Relaxed structures: C2/m TaAs2(10-1) on Fm-3m Cu(111)

3 cells of TaAs2(10-1) on 16 of Cu(111), with [101] along [1-21]; the film is strained by +0.5% and −1.2% in the plane and +0.3% along its normal. The learned potential PET-MAD placed the film on the substrate, for up to three pairs of terminations. DFT then relaxed up to 6 Å on each side of the interface, with the rest of the substrate held and the rest of the film rigid, and the same atoms of each slab alone.

The interface (48 As, 96 Cu and 24 Ta atoms), relaxed in r2SCAN+rVV10:
168
Lattice="0 8.7432 0 -10.0957 0 0 0 0 40.32" pbc="T T F"
Cu -8.833 0.724 7.4
Cu -6.309 0.724 7.4
Cu -3.785 0.724 7.4
Cu -1.261 0.724 7.4
Cu -7.571 2.909 7.4
Cu -5.047 2.909 7.4
Cu -2.523 2.909 7.4
Cu 0.001 2.909 7.4
Cu -8.833 5.095 7.4
Cu -6.309 5.095 7.4
Cu -3.785 5.095 7.4
Cu -1.261 5.095 7.4
Cu -7.571 7.281 7.4
Cu -5.047 7.281 7.4
Cu -2.523 7.281 7.4
Cu 0.001 7.281 7.4
Cu -7.572 1.452 9.427
Cu -5.048 1.452 9.427
Cu -2.524 1.452 9.427
Cu 0 1.452 9.427
Cu -8.834 3.638 9.427
Cu -6.31 3.638 9.427
Cu -3.786 3.638 9.427
Cu -1.262 3.638 9.427
Cu -7.572 5.824 9.427
Cu -5.048 5.824 9.427
Cu -2.524 5.824 9.427
Cu 0 5.824 9.427
Cu -8.834 8.009 9.427
Cu -6.31 8.009 9.427
Cu -3.786 8.009 9.427
Cu -1.262 8.009 9.427
Cu -10.091 0.002 11.46
Cu -7.567 0.002 11.46
Cu -5.043 0.002 11.46
Cu -2.519 0.002 11.46
Cu -8.829 2.188 11.46
Cu -6.305 2.188 11.46
Cu -3.781 2.188 11.46
Cu -1.257 2.188 11.46
Cu -10.091 4.374 11.46
Cu -7.567 4.374 11.46
Cu -5.043 4.374 11.46
Cu -2.519 4.374 11.46
Cu -8.829 6.559 11.46
Cu -6.305 6.559 11.46
Cu -3.781 6.559 11.46
Cu -1.257 6.559 11.46
Cu -8.828 0.744 13.507
Cu -6.299 0.746 13.528
Cu -1.262 0.747 13.527
Cu -7.562 2.915 13.513
Cu -5.04 2.91 13.542
Cu -2.522 2.91 13.541
Cu 0.001 2.915 13.514
Cu -8.827 5.103 13.471
Cu -6.306 5.097 13.489
Cu -3.779 5.087 13.502
Cu -1.254 5.097 13.488
Cu -10.092 7.298 13.5
Cu -7.564 7.298 13.499
Cu -5.04 7.29 13.517
Cu -2.521 7.29 13.516
Cu -3.781 0.741 13.567
Cu -8.827 3.645 15.525
Cu -10.08 5.823 15.5
Cu -7.574 5.824 15.5
Cu -5.042 5.782 15.519
Cu -2.517 5.783 15.519
Cu -8.828 8.024 15.527
Cu -6.291 8.021 15.542
Cu -1.268 8.022 15.541
Cu -10.088 1.476 15.586
Cu -7.567 1.476 15.586
Cu -6.3 3.64 15.584
Cu -3.779 3.631 15.627
Cu -1.258 3.641 15.584
Cu -3.78 8.001 15.6
Cu -5.048 1.465 15.668
Cu -2.511 1.465 15.669
Cu -3.779 6.396 17.522
Cu -6.257 6.489 17.482
Cu -1.3 6.489 17.481
Cu -10.088 0.051 17.566
Cu -7.566 0.051 17.566
Cu -10.039 4.396 17.569
Cu -7.613 4.396 17.568
Cu -8.827 6.556 17.566
Cu -5.06 0.023 17.675
Cu -2.5 0.021 17.674
Cu -8.827 2.193 17.657
Cu -6.343 2.201 17.718
Cu -3.779 2.197 17.722
Cu -1.215 2.201 17.718
Cu -5.104 4.345 17.718
Cu -2.453 4.345 17.719
As -7.161 7.413 19.434
As -0.4 7.414 19.435
As -3.78 7.639 19.448
As -3.781 3.71 19.712
As -7.087 3.657 19.768
As -0.475 3.657 19.767
Ta -8.829 5.568 20.418
Ta -5.441 5.641 20.425
Ta -2.12 5.641 20.425
Ta -8.829 8.541 21.106
Ta -5.493 8.583 21.119
Ta -2.068 8.583 21.119
As -7.17 1.833 21.443
As -3.781 1.845 21.423
As -0.392 1.833 21.443
As -7.153 6.779 22.221
As -3.781 6.81 22.222
As -0.408 6.779 22.221
As -8.829 4.373 22.87
As -5.463 4.382 22.861
As -2.099 4.382 22.861
As -8.828 0.647 23.57
As -5.46 0.653 23.585
As -2.101 0.653 23.585
Ta -7.146 2.623 24.049
Ta -3.78 2.624 24.044
Ta -0.414 2.623 24.048
Ta -7.146 5.583 24.625
Ta -3.78 5.583 24.625
Ta -0.415 5.583 24.625
As -8.828 7.567 25.16
As -5.463 7.567 25.16
As -2.098 7.567 25.16
As -8.828 3.835 25.809
As -5.463 3.835 25.809
As -2.098 3.835 25.809
As -7.146 1.397 26.515
As -3.78 1.397 26.515
As -0.415 1.397 26.515
As -7.146 6.409 27.164
As -3.781 6.409 27.164
As -0.415 6.409 27.164
Ta -8.828 8.393 27.698
Ta -5.463 8.393 27.698
Ta -2.098 8.393 27.698
Ta -8.831 2.622 28.287
Ta -5.465 2.622 28.287
Ta -2.1 2.622 28.287
As -7.148 4.604 28.777
As -3.783 4.604 28.777
As -0.417 4.604 28.777
As -7.147 0.875 29.451
As -3.781 0.875 29.451
As -0.416 0.875 29.451
As -8.833 7.165 30.073
As -5.468 7.165 30.073
As -2.103 7.165 30.073
As -8.828 3.405 30.939
As -5.462 3.405 30.939
As -2.097 3.405 30.939
Ta -7.15 5.468 31.261
Ta -3.784 5.468 31.261
Ta -0.419 5.468 31.261
Ta -7.152 8.397 31.811
Ta -3.787 8.397 31.811
Ta -0.422 8.397 31.811
As -8.833 1.534 32.513
As -5.467 1.534 32.513
As -2.102 1.534 32.513
As -8.829 6.621 32.994
As -5.464 6.621 32.994
As -2.099 6.621 32.994

The strained slab of C2/m TaAs2(10-1) alone (48 As and 24 Ta atoms), relaxed in r2SCAN+rVV10:
72
Lattice="0 8.7432 0 -10.0957 0 0 0 0 26.88" pbc="T T F"
As -7.144 7.377 6.587
As -3.779 7.377 6.587
As -0.413 7.377 6.587
As -7.144 3.721 7.098
As -3.778 3.721 7.098
As -0.413 3.721 7.098
Ta -8.826 5.589 7.782
Ta -5.461 5.589 7.782
Ta -2.096 5.589 7.782
Ta -8.827 8.525 8.322
Ta -5.462 8.525 8.322
Ta -2.096 8.525 8.322
As -7.144 1.843 8.667
As -3.779 1.843 8.667
As -0.413 1.843 8.667
As -7.144 6.801 9.506
As -3.779 6.801 9.506
As -0.413 6.801 9.506
As -8.827 4.366 10.166
As -5.462 4.366 10.166
As -2.097 4.366 10.166
As -8.827 0.611 10.828
As -5.462 0.611 10.828
As -2.097 0.611 10.828
Ta -7.145 2.591 11.31
Ta -3.78 2.591 11.31
Ta -0.414 2.591 11.31
Ta -7.145 5.564 11.903
Ta -3.78 5.564 11.903
Ta -0.414 5.564 11.903
As -8.828 7.548 12.437
As -5.462 7.548 12.437
As -2.097 7.548 12.437
As -8.828 3.817 13.087
As -5.462 3.817 13.087
As -2.097 3.817 13.087
As -7.145 1.379 13.792
As -3.779 1.379 13.792
As -0.414 1.379 13.792
As -7.145 6.39 14.441
As -3.78 6.39 14.441
As -0.414 6.39 14.441
Ta -8.828 8.374 14.976
Ta -5.462 8.374 14.976
Ta -2.097 8.374 14.976
Ta -8.83 2.603 15.564
Ta -5.464 2.603 15.564
Ta -2.099 2.603 15.564
As -7.147 4.585 16.055
As -3.782 4.585 16.055
As -0.417 4.585 16.055
As -7.146 0.856 16.728
As -3.781 0.856 16.728
As -0.415 0.856 16.728
As -8.832 7.147 17.35
As -5.467 7.147 17.35
As -2.102 7.147 17.35
As -8.827 3.386 18.216
As -5.462 3.386 18.216
As -2.096 3.386 18.216
Ta -7.149 5.449 18.538
Ta -3.784 5.449 18.538
Ta -0.418 5.449 18.538
Ta -7.152 8.378 19.088
Ta -3.786 8.378 19.088
Ta -0.421 8.378 19.088
As -8.832 1.516 19.79
As -5.466 1.516 19.79
As -2.101 1.516 19.79
As -8.829 6.602 20.271
As -5.463 6.602 20.271
As -2.098 6.602 20.271
